Relaxed structures: I41/amd Sn(101) on Pnma PtSi(011)

2 cells of Sn(101) on 1 of PtSi(011), with [010] along [100]; the film is strained by +4.4% and −3.9% in the plane and +0.6% along its normal. The learned potential PET-MAD placed the film on the substrate, for up to three pairs of terminations. DFT then relaxed up to 6 Å on each side of the interface, with the rest of the substrate held and the rest of the film rigid, and the same atoms of each slab alone.

The interface (Pt16Si16Sn20), relaxed in r2SCAN+rVV10:
52
Lattice="5.6106 0 0 0 6.9418 0 0 0 38.4" pbc="T T F"
Si 4.641 3.049 6.868
Si 3.775 6.523 6.873
Pt 2.801 1.65 7.681
Pt 5.607 5.12 7.685
Pt 5.565 1.035 7.919
Pt 2.845 4.506 7.915
Si 1.015 3.086 8.646
Si 1.785 6.557 8.65
Si 3.838 1.318 9.798
Si 4.578 4.788 9.801
Pt 2.805 3.368 10.668
Pt 5.609 6.839 10.671
Pt 0.022 2.785 10.932
Pt 2.782 6.256 10.93
Si 1.81 1.371 11.805
Si 0.995 4.842 11.805
Si 3.811 3.146 12.865
Si 4.606 6.617 12.867
Pt 5.578 1.734 13.722
Pt 2.839 5.204 13.721
Pt 2.783 1.155 14.001
Pt 0.024 4.627 14.003
Si 1.781 3.207 14.863
Si 1.027 6.679 14.863
Si 4.614 1.466 15.982
Si 3.806 4.936 15.98
Pt 2.803 0.067 16.738
Pt 0.008 3.539 16.74
Pt 2.783 2.9 17.039
Pt 0.027 6.373 17.04
Si 0.863 1.544 17.876
Si 1.948 5.014 17.874
Sn 3.185 1.357 19.437
Sn 5.239 4.83 19.439
Sn 0.277 2.096 20.493
Sn 2.535 5.566 20.492
Sn 2.814 3.15 22.297
Sn 5.607 6.622 22.297
Sn 2.817 0.264 23.341
Sn 5.605 3.736 23.341
Sn 0.003 1.292 25.116
Sn 2.808 4.763 25.116
Sn 2.807 1.848 26.088
Sn 0.001 5.319 26.088
Sn 0.002 2.923 27.928
Sn 2.808 6.394 27.928
Sn 0.004 0.017 28.936
Sn 2.809 3.488 28.936
Sn 2.807 0.906 30.704
Sn 0.002 4.376 30.704
Sn 5.61 1.556 31.607
Sn 2.804 5.027 31.607

The strained slab of I41/amd Sn(101) alone (Sn20), relaxed in r2SCAN+rVV10:
20
Lattice="5.6106 0 0 0 6.9418 0 0 0 25.6" pbc="T T F"
Sn 2.809 1.55 6.689
Sn 0.005 5.021 6.688
Sn 0.005 2.216 7.673
Sn 2.81 5.686 7.673
Sn 2.811 3.123 9.384
Sn 0.005 6.594 9.384
Sn 2.811 0.261 10.492
Sn 0.005 3.732 10.492
Sn 0.008 1.312 12.315
Sn 2.813 4.782 12.315
Sn 2.812 1.868 13.286
Sn 0.006 5.339 13.286
Sn 0.007 2.943 15.127
Sn 2.812 6.414 15.127
Sn 0.009 0.037 16.134
Sn 2.814 3.508 16.134
Sn 2.812 0.925 17.902
Sn 0.007 4.396 17.902
Sn 0.004 1.575 18.805
Sn 2.809 5.046 18.805
